Relaxed structures from a DFT study of an O vacancy near the interface of amorphous HfO2 on amorphous InGaZnO4

They can include metastable forms and reference structures, such as a clean host or a free molecule. Learned potentials proposed many of the starting structures, and made any amorphous part.

A reaction's end (Ga20H2Hf40In20O159Zn20, charge +2), relaxed in r2SCAN:
261
Lattice="11 0 0 0 11 0 0 0 26.3517" pbc="T T T"
O 7.774 0.998 0.069
O 6.049 8.342 0.14
In 1.769 9.342 0.127
O 5.202 0.011 0.458
O 4.315 5.675 0.541
Ga 0.909 4.417 0.633
In 9.384 2.153 0.792
O 3.419 8.27 0.777
O 10.423 5.641 0.933
Zn 5.369 1.947 0.98
O 0.234 8.03 1.055
H 1.808 5.585 1.633
Zn 7.08 7.556 1.643
O 7.645 9.712 1.569
O 7.226 5.394 1.763
In 9.752 9.615 1.81
In 4.841 9.563 1.864
O 0.857 10.267 1.908
In 1.956 1.017 1.98
Zn 7.326 0.536 2.124
O 1.266 3.163 2.074
O 3.803 2.011 2.212
Ga 9.021 5.44 2.338
In 3.718 6.62 2.299
Ga 0.541 6.688 2.284
O 8.905 7.423 2.342
O 6.732 2.388 2.375
O 9.356 0.745 2.578
O 9.324 3.536 2.572
Zn 3.067 3.671 2.778
O 5.444 7.757 2.828
Zn 6.218 4.163 2.931
O 3.191 10.389 2.987
O 1.93 7.544 3.154
O 4.457 4.781 3.446
O 5.872 10.835 3.412
Ga 1.619 9.357 3.494
O 10.561 5.78 3.605
Zn 4.29 0.9 3.799
In 0.136 3.565 3.795
Zn 8.169 2.484 3.924
O 10.507 9.275 3.893
O 1.108 1.262 4.123
H 1.644 5.427 4.531
O 7.786 6.011 4.526
In 9.252 7.6 4.515
In 10.229 0.35 4.56
O 1.928 4.499 4.601
In 5.924 7.3 4.811
O 3.783 6.844 4.893
Ga 6.896 10.421 4.858
O 6.726 3.38 4.988
O 7.448 8.722 4.988
O 8.21 0.742 5.205
O 3.712 1.935 5.341
O 9.983 2.822 5.277
O 2.066 9.471 5.331
In 3.878 4.829 5.577
Ga 7.368 4.852 5.896
In 2.008 0.723 6.047
Ga 3.061 8.065 6.046
Zn 5.422 2.219 6.089
O 5.951 0.175 6.263
O 5.76 5.706 6.313
O 0.014 10.781 6.447
O 9.993 7.537 6.466
O 4.823 8.527 6.635
Zn 0.448 8.828 6.782
Ga 10.572 3.146 7.005
Ga 7.761 1.032 7.098
O 1.899 7.464 7.31
O 8.405 4.904 7.409
Ga 4.891 10.198 7.432
O 3.362 4.534 7.537
O 0.122 4.83 7.459
O 0.982 1.997 7.569
Ga 9.8 6.15 7.622
O 3.129 10.734 7.618
O 6.489 2.309 7.677
O 9.19 2.188 7.825
Zn 5.572 7.039 7.756
O 8.484 10.591 7.985
Zn 1.81 5.654 8.064
In 10.413 0.41 8.425
O 7.224 7.311 8.686
O 0.603 9.545 8.796
In 7.788 3.507 8.965
O 5.778 10.474 8.976
Zn 1.997 2.316 9.153
O 4.517 6.478 9.242
Ga 2.387 10.035 9.214
Ga 4.218 4.56 9.28
O 10.263 6.731 9.349
In 7.569 9.243 9.258
Zn 5.486 1.416 9.453
O 3.924 2.701 9.525
O 6.095 4.509 10.015
O 3.649 8.943 9.965
O 2.41 5.418 10.069
Ga 10.901 8.389 10.094
O 2.12 0.503 10.228
O 7.16 1.978 10.29
O 10.098 0.929 10.39
Ga 3.156 7.172 10.529
O 9.039 3.998 10.593
In 6.336 6.635 10.565
O 9.27 9.085 10.606
Ga 9.636 5.728 10.793
O 1.338 2.787 10.936
O 1.407 7.934 11.068
O 6.468 8.814 11.064
Ga 4.892 9.851 11.133
O 5.011 0.677 11.283
In 8.329 0.676 11.374
Zn 0.645 0.611 11.559
In 3.359 1.867 11.564
Ga 1.699 4.445 11.624
O 8.182 6.47 11.619
Zn 6.746 3.343 11.733
O 0.011 5.253 11.908
O 4.535 6.765 11.86
O 3.485 3.953 12.119
In 9.871 3.252 12.46
In 8.587 8.467 12.565
O 0.274 9.949 12.555
O 4.207 9.413 12.799
O 7.929 2.182 12.893
Ga 4.451 5.256 12.887
Ga 1.057 8.329 12.969
O 8.048 10.515 13.024
O 6.174 4.549 13.146
O 10.766 1.553 13.18
O 2.616 1.013 13.306
O 2.009 6.694 13.448
O 10.386 7.496 13.368
Zn 5.513 8.281 13.518
O 1.149 3.914 13.584
Zn 7.75 5.805 13.725
O 7.208 7.637 13.839
O 9.375 4.619 13.987
Zn 10.28 10.72 13.961
Hf 0.215 5.731 14.137
Zn 3.251 10.332 14.161
Hf 1.415 2.124 14.464
Hf 7.414 0.97 14.628
O 4.246 5.523 14.716
O 1.836 8.857 14.747
O 5.645 2.26 15.06
Hf 2.978 7.135 15.276
O 4.7 8.217 15.34
Hf 5.655 4.238 15.398
O 8.964 10.884 15.388
O 0.656 0.313 15.522
O 8.421 2.358 15.726
O 7.328 5.204 15.687
O 6.082 10.832 15.73
O 2.865 2.618 15.84
O 1.633 5.657 15.834
O 0.079 2.793 15.93
O 10.184 6.014 15.922
O 3.336 10.735 16.065
Hf 9.171 4.269 16.204
Hf 4.51 1.265 16.513
Hf 9.989 1.157 16.582
Hf 1.287 9.727 16.717
Hf 5.827 9.045 16.787
O 7.498 8.041 16.934
O 2.387 7.848 17.147
O 10.79 8.254 17.145
O 5.362 4.273 17.337
Hf 1.742 3.341 17.477
Hf 0.585 6.404 17.452
O 10.864 4.33 17.66
O 10.449 10.597 17.84
O 5.071 7.399 17.925
O 5.823 1.459 18.043
O 8.291 4.616 17.981
Hf 6.723 6.101 18.149
Hf 9.021 8.746 18.14
O 9.311 1.99 18.308
O 3.445 2.268 18.264
O 2.23 10.244 18.36
O 5.077 9.91 18.54
O 2.093 5.126 18.565
O 7.934 10.392 18.572
O 1.004 1.958 18.653
Hf 3.525 8.481 19.01
Hf 5.185 3.206 19.141
O 8.092 7.174 19.203
Hf 9.799 3.798 19.316
O 10.569 6.097 19.338
Hf 9.627 0.435 19.64
Hf 6.275 0.238 19.745
Hf 2.526 0.829 19.668
O 5.822 5.274 19.713
O 1.648 7.747 19.699
O 9.956 8.857 19.997
O 6.81 2.494 20.157
O 4.522 1.258 20.383
Hf 1.364 5.74 20.38
O 0.463 0.156 20.624
O 8.627 4.795 20.593
O 2.958 9.903 20.625
O 0.412 4.007 20.749
O 4.248 7.583 20.681
O 9.648 2.208 20.776
O 4.128 3.818 20.79
O 8.073 0.158 20.93
Hf 9.238 6.728 20.912
Hf 0.777 9.101 21.034
O 2.233 1.968 21.389
O 5.943 9.909 21.455
Hf 4.652 5.696 21.576
Hf 7.489 3.536 21.716
O 0.145 7.004 21.774
Hf 0.344 2.218 21.87
O 7.842 7.81 21.879
O 2.535 5.908 22.001
Hf 4.141 9.197 22.248
Hf 4.08 2.307 22.303
O 6.48 5.199 22.312
Hf 7.845 9.771 22.393
O 2.06 8.66 22.612
O 10.017 9.537 22.577
O 3.984 0.183 22.856
O 6.117 2.385 22.863
O 8.932 5.675 22.941
O 4.135 4.264 23.215
O 5.057 7.395 23.157
O 8.646 2.914 23.26
Hf 1.517 6.933 23.448
O 0.587 0.804 23.481
O 0.343 3.367 23.553
Hf 7.199 6.718 23.579
O 8.475 0.138 24.005
O 7.248 8.746 24.142
O 3.22 2.095 24.294
Hf 9.674 4.395 24.332
Hf 10.347 10.42 24.35
O 6.083 0.25 24.538
Hf 7.246 1.959 24.541
O 0.073 6.004 24.638
O 3.839 9.253 24.624
O 2.927 6.33 24.747
Hf 4.099 0.241 24.866
O 5.833 5.79 24.947
O 0.57 8.636 24.855
Hf 1.183 2.046 25.024
Hf 4.052 4.324 25.168
O 8.43 6.329 25.354
Hf 4.529 7.408 25.369
O 5.562 2.978 25.699
O 8.247 3.541 25.651
Hf 10.116 7.302 25.841
Hf 7.208 9.986 25.803
O 9.269 9.264 25.911
O 10.754 0.797 25.956
O 10.76 3.33 26.017
O 2.267 3.731 25.957
O 2.368 0.424 26.166
Zn 6.978 4.917 26.255

A reaction's end (Ga20H2Hf40In20O159Zn20, charge +2), relaxed in r2SCAN:
261
Lattice="11 0 0 0 11 0 0 0 26.3517" pbc="T T T"
O 6.043 8.351 0.144
In 1.7 9.467 0.1
O 5.303 0.005 0.464
O 4.153 5.683 0.537
Ga 0.867 4.215 0.642
O 3.349 8.304 0.705
O 0.022 5.803 0.912
Zn 5.291 1.94 0.971
In 8.89 2.559 1.015
O 10.995 8.339 1.024
In 9.911 10.204 1.309
O 7.847 9.732 1.454
Zn 7.194 7.743 1.654
In 4.793 9.526 1.784
O 7.083 5.386 1.879
O 0.961 10.36 1.998
Zn 7.305 0.481 2.098
In 2.026 1.098 2.096
O 6.883 2.433 2.117
O 1.311 3.271 2.194
In 3.68 6.602 2.327
O 3.907 1.999 2.367
Ga 0.114 7.029 2.353
O 8.959 7.298 2.367
O 9.343 0.917 2.586
O 9.293 3.748 2.768
O 5.462 7.768 2.784
Zn 6.098 4.026 2.934
Ga 8.66 5.516 2.885
O 1.816 7.512 2.95
O 3.277 10.279 3.042
Zn 3.108 3.475 3.279
O 5.984 10.806 3.405
O 4.471 4.87 3.508
Ga 1.643 9.326 3.528
O 10.482 5.941 3.767
Zn 4.334 0.709 3.887
In 0.229 3.944 3.91
O 10.603 9.245 3.929
Zn 8.392 2.514 4.136
O 1.217 1.119 4.152
In 10.326 0.304 4.509
O 7.833 6.033 4.573
In 9.302 7.746 4.641
O 2.082 4.108 4.774
In 5.864 7.361 4.785
O 6.773 3.37 4.933
O 3.73 7.013 4.883
Ga 6.985 10.449 4.881
H 1.325 6.594 5.018
O 7.449 8.719 4.998
O 8.318 0.742 5.234
O 10.103 2.902 5.274
O 3.797 1.75 5.388
O 2.054 9.455 5.376
In 3.695 5.04 5.639
H 1.073 6.544 5.715
Ga 7.299 4.854 5.915
In 2.025 0.74 6.089
Zn 5.444 2.244 6.094
Ga 3.081 8.152 6.177
O 6.058 0.181 6.301
O 5.722 5.769 6.269
O 0.028 10.826 6.481
O 9.972 7.639 6.608
O 4.881 8.563 6.673
Zn 0.477 8.889 6.864
Ga 10.643 3.197 7.018
Ga 7.803 1.064 7.126
O 8.361 4.954 7.409
O 0.1 4.903 7.529
O 1.999 7.603 7.545
Ga 4.939 10.243 7.456
O 1.018 2.036 7.608
O 6.533 2.375 7.649
O 3.344 4.644 7.622
O 3.16 10.717 7.638
Ga 9.744 6.204 7.696
O 9.229 2.246 7.815
Zn 5.616 7.056 7.779
O 8.516 10.642 8.04
Zn 1.779 5.737 8.187
In 10.445 0.478 8.45
O 7.28 7.325 8.696
O 0.605 9.618 8.858
In 7.82 3.541 8.973
O 5.805 10.52 9.011
Zn 2.036 2.352 9.183
Ga 2.413 10.042 9.239
Ga 4.232 4.606 9.324
O 4.572 6.523 9.291
In 7.594 9.266 9.271
O 10.282 6.779 9.406
Zn 5.508 1.46 9.478
O 3.96 2.736 9.54
O 6.119 4.529 10.049
O 3.686 8.978 10.004
O 2.451 5.466 10.148
Ga 10.911 8.45 10.143
O 2.165 0.527 10.247
O 7.201 1.994 10.269
O 10.129 0.994 10.418
O 9.059 4.037 10.597
In 6.367 6.658 10.588
Ga 3.191 7.222 10.571
O 9.271 9.137 10.639
Ga 9.658 5.761 10.832
O 1.373 2.817 10.96
O 1.429 7.973 11.093
O 6.49 8.833 11.072
Ga 4.93 9.897 11.148
O 5.063 0.724 11.322
In 8.351 0.682 11.369
Zn 0.679 0.623 11.572
In 3.386 1.883 11.587
O 8.198 6.495 11.647
Zn 6.759 3.354 11.734
Ga 1.726 4.466 11.677
O 0.023 5.259 11.936
O 4.569 6.797 11.911
O 3.517 3.956 12.15
In 9.873 3.256 12.451
O 0.263 9.954 12.549
In 8.582 8.488 12.588
O 4.229 9.448 12.8
O 7.932 2.192 12.884
Ga 4.481 5.265 12.901
Ga 1.057 8.336 12.984
O 8.035 10.533 13.022
O 10.763 1.561 13.182
O 6.198 4.556 13.166
O 2.603 1.003 13.298
O 10.386 7.504 13.382
O 2.006 6.684 13.451
Zn 5.501 8.263 13.499
O 1.163 3.919 13.598
Zn 7.757 5.822 13.752
O 7.205 7.649 13.856
O 9.37 4.616 13.992
Zn 10.272 10.731 13.955
Hf 0.205 5.73 14.149
Zn 3.258 10.331 14.164
Hf 1.409 2.12 14.458
Hf 7.401 0.966 14.615
O 4.245 5.51 14.731
O 1.839 8.853 14.736
O 5.632 2.25 15.044
Hf 2.973 7.116 15.272
O 4.681 8.213 15.318
Hf 5.656 4.223 15.394
O 8.953 10.879 15.38
O 0.644 0.305 15.516
O 8.407 2.353 15.72
O 7.315 5.213 15.712
O 6.069 10.828 15.718
O 2.859 2.61 15.831
O 1.618 5.644 15.836
O 0.067 2.783 15.916
O 10.168 6.008 15.932
O 3.324 10.728 16.066
Hf 9.162 4.259 16.206
Hf 4.493 1.261 16.503
Hf 9.977 1.151 16.575
Hf 1.269 9.712 16.696
Hf 5.808 9.038 16.762
O 7.476 8.033 16.889
O 2.377 7.834 17.133
O 10.784 8.244 17.113
O 5.344 4.251 17.329
Hf 1.721 3.321 17.463
Hf 0.577 6.395 17.455
O 10.842 4.301 17.655
O 10.416 10.579 17.826
O 5.053 7.385 17.901
O 5.807 1.454 18.032
O 8.269 4.585 17.982
Hf 6.689 6.073 18.12
Hf 8.996 8.737 18.082
O 9.284 1.974 18.303
O 3.419 2.248 18.253
O 2.196 10.214 18.348
O 5.046 9.899 18.514
O 7.902 10.373 18.537
O 0.975 1.921 18.618
O 2.075 5.092 18.553
Hf 3.502 8.461 18.986
Hf 5.156 3.197 19.142
O 8.064 7.156 19.153
Hf 9.764 3.783 19.311
O 10.542 6.05 19.312
Hf 9.592 0.421 19.622
Hf 2.487 0.807 19.646
Hf 6.238 0.224 19.708
O 5.787 5.259 19.697
O 1.618 7.697 19.653
O 9.929 8.776 19.933
O 6.783 2.495 20.156
O 4.489 1.243 20.363
Hf 1.338 5.697 20.369
O 0.418 0.113 20.597
O 8.592 4.789 20.584
O 2.928 9.878 20.602
O 4.215 7.56 20.654
O 9.609 2.188 20.783
O 4.076 3.803 20.778
O 0.377 3.978 20.761
Hf 9.211 6.725 20.85
O 8.032 0.117 20.893
Hf 0.742 9.057 20.983
O 2.176 1.927 21.367
O 5.897 9.864 21.402
Hf 4.602 5.686 21.56
Hf 7.463 3.524 21.723
O 0.114 6.933 21.738
Hf 0.298 2.203 21.889
O 7.789 7.732 21.858
O 2.511 5.873 21.977
Hf 4.088 9.173 22.233
Hf 4.024 2.285 22.277
O 6.411 5.162 22.319
Hf 7.751 9.71 22.322
O 10.016 9.386 22.443
O 2.022 8.621 22.569
O 3.999 0.161 22.827
O 6.068 2.37 22.833
O 8.837 5.571 22.961
O 4.981 7.34 23.131
O 4.076 4.214 23.234
O 8.591 2.855 23.288
Hf 1.468 6.89 23.429
O 0.487 0.757 23.466
O 0.267 3.284 23.622
Hf 7.132 6.676 23.565
O 8.45 0.028 23.88
O 7.081 8.708 24.062
O 3.043 1.985 24.187
Hf 10.297 10.256 24.192
Hf 9.62 4.357 24.326
O 6.084 0.23 24.494
Hf 7.172 1.96 24.535
O 0.021 5.91 24.56
O 3.824 9.279 24.599
O 2.901 6.303 24.709
Hf 4.111 0.267 24.841
O 0.601 8.493 24.802
O 5.777 5.788 24.993
Hf 1.139 1.873 25.059
Hf 3.981 4.324 25.176
O 8.442 6.34 25.384
Hf 4.456 7.423 25.367
O 5.389 2.813 25.603
O 9.19 9.135 25.638
O 8.088 3.644 25.656
Hf 7.217 9.956 25.706
Hf 10.181 7.267 25.82
O 2.195 3.624 25.914
O 10.981 0.228 25.966
O 10.629 3.066 26.173
O 2.506 0.519 26.266
O 7.935 0.966 26.296
Zn 7.012 5.174 26.341

A reaction's end (Ga20H2Hf40In20O159Zn20, charge +2), relaxed in r2SCAN:
261
Lattice="11 0 0 0 11 0 0 0 26.3517" pbc="T T T"
O 2.519 3.54 0.002
O 7.841 1.003 0.086
O 6.041 8.345 0.116
In 1.719 9.336 0.189
O 5.157 0.013 0.472
O 4.34 5.707 0.478
O 3.367 8.21 0.681
In 9.514 2.236 0.848
H 2.993 3.133 0.769
Ga 0.959 4.344 0.855
O 10.697 5.728 0.943
Zn 5.319 1.922 0.978
O 0.033 8.166 1.093
O 7.662 9.693 1.525
Zn 7.034 7.532 1.624
O 7.076 5.395 1.796
In 4.801 9.458 1.779
In 9.718 9.717 1.816
O 0.804 10.302 1.884
In 1.847 1.04 1.983
H 1.93 5.256 1.951
Zn 7.293 0.538 2.055
O 3.646 2.111 2.135
O 0.731 2.875 2.052
In 3.568 6.466 2.275
O 6.575 2.342 2.429
Ga 0.3 6.838 2.369
O 8.821 7.376 2.43
O 9.293 0.844 2.595
O 9.182 3.679 2.708
Ga 8.682 5.495 2.785
O 5.344 7.661 2.767
Zn 6.031 4.124 2.89
O 3.187 10.321 2.874
O 1.824 7.624 3.018
O 5.894 10.725 3.355
Ga 1.579 9.444 3.521
Zn 3.162 3.203 3.616
O 4.383 4.79 3.555
Zn 4.286 0.707 3.708
In 0.101 3.848 3.844
O 10.461 5.901 3.752
Zn 8.103 2.452 3.877
O 10.41 9.339 3.898
O 1.232 0.847 4.11
O 7.783 5.972 4.513
In 10.225 0.447 4.591
In 9.191 7.716 4.605
O 1.935 4.081 4.758
In 5.786 7.303 4.759
O 3.65 6.96 4.872
Ga 6.869 10.41 4.858
O 6.723 3.35 4.999
O 7.336 8.683 5.035
O 8.172 0.733 5.204
O 3.748 1.814 5.196
O 10.148 2.679 5.237
O 2.027 9.464 5.358
In 3.592 5.036 5.646
Ga 7.255 4.848 5.899
Zn 5.413 2.217 6.027
In 1.997 0.668 6.07
Ga 3.002 8.11 6.128
O 5.914 0.166 6.252
O 5.67 5.755 6.262
O 9.917 7.583 6.544
O 10.968 10.779 6.486
O 4.778 8.526 6.676
Zn 0.398 8.842 6.838
Ga 10.633 3.114 6.971
Ga 7.745 1.054 7.087
O 8.314 4.939 7.397
O 1.848 7.472 7.381
Ga 4.885 10.2 7.449
O 0.057 4.825 7.475
O 1.007 1.972 7.595
O 3.288 4.572 7.612
Ga 9.733 6.147 7.64
O 3.122 10.734 7.642
O 6.454 2.312 7.661
O 9.187 2.217 7.784
Zn 5.573 7.042 7.76
O 8.453 10.625 8.006
Zn 1.717 5.665 8.165
In 10.389 0.431 8.441
O 7.227 7.315 8.688
O 0.593 9.571 8.832
In 7.785 3.512 8.943
O 5.765 10.48 8.995
Zn 2.006 2.325 9.175
Ga 2.378 10.043 9.244
Ga 4.2 4.58 9.31
O 4.522 6.493 9.267
In 7.562 9.249 9.258
Zn 5.484 1.434 9.447
O 10.268 6.724 9.361
O 3.927 2.715 9.542
O 6.093 4.517 10.026
O 3.649 8.954 9.98
O 2.406 5.441 10.125
Ga 10.894 8.393 10.107
O 2.137 0.513 10.26
O 7.166 1.987 10.268
O 10.091 0.96 10.403
O 9.012 4.01 10.597
In 6.34 6.641 10.57
Ga 3.162 7.191 10.558
O 9.262 9.093 10.606
Ga 9.63 5.731 10.805
O 1.344 2.798 10.956
O 1.405 7.948 11.078
O 6.471 8.819 11.069
Ga 4.902 9.871 11.128
O 5.038 0.695 11.295
In 8.31 0.682 11.365
Zn 0.644 0.63 11.565
In 3.377 1.873 11.579
O 8.183 6.483 11.631
Zn 6.765 3.369 11.715
Ga 1.706 4.448 11.664
O 10.998 5.242 11.922
O 4.548 6.779 11.886
O 3.504 3.953 12.132
In 9.863 3.253 12.456
O 0.265 9.957 12.55
In 8.584 8.48 12.568
O 4.212 9.427 12.793
O 7.926 2.192 12.884
Ga 4.471 5.257 12.894
Ga 1.056 8.341 12.974
O 8.037 10.526 13.018
O 10.77 1.567 13.19
O 6.195 4.559 13.156
O 2.624 1.019 13.315
O 2.009 6.698 13.441
O 10.386 7.504 13.372
Zn 5.512 8.276 13.498
O 1.169 3.928 13.597
Zn 7.76 5.822 13.743
O 7.213 7.652 13.852
O 9.377 4.618 13.996
Zn 10.285 10.729 13.96
Hf 0.214 5.739 14.139
Zn 3.264 10.337 14.162
Hf 1.422 2.13 14.466
Hf 7.415 0.973 14.618
O 4.254 5.52 14.724
O 1.844 8.862 14.74
O 5.649 2.26 15.054
Hf 2.987 7.137 15.265
O 4.707 8.22 15.328
Hf 5.67 4.238 15.395
O 8.964 10.88 15.379
O 0.663 0.312 15.518
O 8.425 2.358 15.721
O 7.337 5.217 15.709
O 6.088 10.833 15.724
O 2.872 2.615 15.846
O 1.638 5.666 15.824
O 0.083 2.787 15.934
O 10.189 6.015 15.929
O 3.341 10.737 16.066
Hf 9.186 4.263 16.204
Hf 4.524 1.263 16.513
Hf 9.992 1.149 16.573
Hf 1.304 9.731 16.712
Hf 5.845 9.039 16.77
O 7.516 8.032 16.928
O 2.405 7.849 17.138
O 10.809 8.253 17.137
O 5.373 4.263 17.33
Hf 0.602 6.404 17.446
Hf 1.759 3.332 17.483
O 10.883 4.326 17.658
O 10.472 10.595 17.831
O 5.09 7.399 17.911
O 5.851 1.458 18.035
O 8.307 4.6 17.984
Hf 6.75 6.1 18.124
Hf 9.041 8.738 18.132
O 9.329 1.978 18.307
O 3.47 2.258 18.264
O 2.246 10.238 18.361
O 5.096 9.911 18.524
O 2.118 5.122 18.552
O 7.956 10.386 18.558
O 1.028 1.959 18.673
Hf 3.549 8.48 18.998
Hf 5.217 3.204 19.136
O 8.122 7.163 19.192
Hf 9.815 3.784 19.308
O 10.591 6.096 19.33
Hf 9.651 0.419 19.636
Hf 6.3 0.235 19.73
Hf 2.561 0.823 19.666
O 5.839 5.279 19.691
O 1.674 7.74 19.686
O 9.981 8.871 19.986
O 6.838 2.488 20.158
O 4.556 1.248 20.38
Hf 1.389 5.729 20.365
O 0.486 0.153 20.629
O 8.654 4.78 20.592
O 2.982 9.899 20.623
O 0.436 3.994 20.73
O 4.277 7.589 20.668
O 9.659 2.199 20.778
O 4.16 3.805 20.781
O 8.093 0.144 20.919
Hf 9.264 6.706 20.905
Hf 0.808 9.092 21.02
O 2.273 1.958 21.385
O 5.962 9.901 21.448
Hf 4.692 5.697 21.55
Hf 7.535 3.505 21.727
Hf 0.38 2.201 21.838
O 0.176 6.996 21.755
O 7.864 7.791 21.863
O 2.569 5.892 21.974
Hf 4.17 9.186 22.244
Hf 4.125 2.303 22.296
O 6.52 5.179 22.286
Hf 7.856 9.752 22.376
O 2.083 8.652 22.604
O 10.031 9.516 22.575
O 4.004 0.195 22.85
O 6.162 2.377 22.88
O 8.96 5.662 22.937
O 5.075 7.336 23.129
O 4.199 4.263 23.197
O 8.69 2.904 23.289
Hf 1.552 6.915 23.425
O 0.598 0.782 23.468
O 0.414 3.352 23.514
Hf 7.227 6.694 23.558
O 8.473 0.117 23.99
O 7.217 8.729 24.11
O 3.227 2.131 24.302
Hf 9.756 4.382 24.32
Hf 10.347 10.384 24.342
O 6.096 0.274 24.57
Hf 7.301 1.949 24.581
O 0.088 6.018 24.567
O 3.921 9.234 24.554
O 2.955 6.238 24.709
Hf 4.103 0.219 24.856
O 5.886 5.735 24.936
O 0.604 8.62 24.87
Hf 1.188 1.986 24.985
Hf 4.195 4.345 25.139
O 8.461 6.318 25.366
Hf 4.534 7.384 25.35
O 5.622 2.968 25.712
O 8.365 3.531 25.707
Hf 10.157 7.279 25.832
O 9.254 9.243 25.818
Hf 7.242 9.975 25.768
O 10.732 0.828 25.93
O 10.933 3.423 25.942
O 2.347 0.392 26.109
Zn 7.108 4.941 26.28
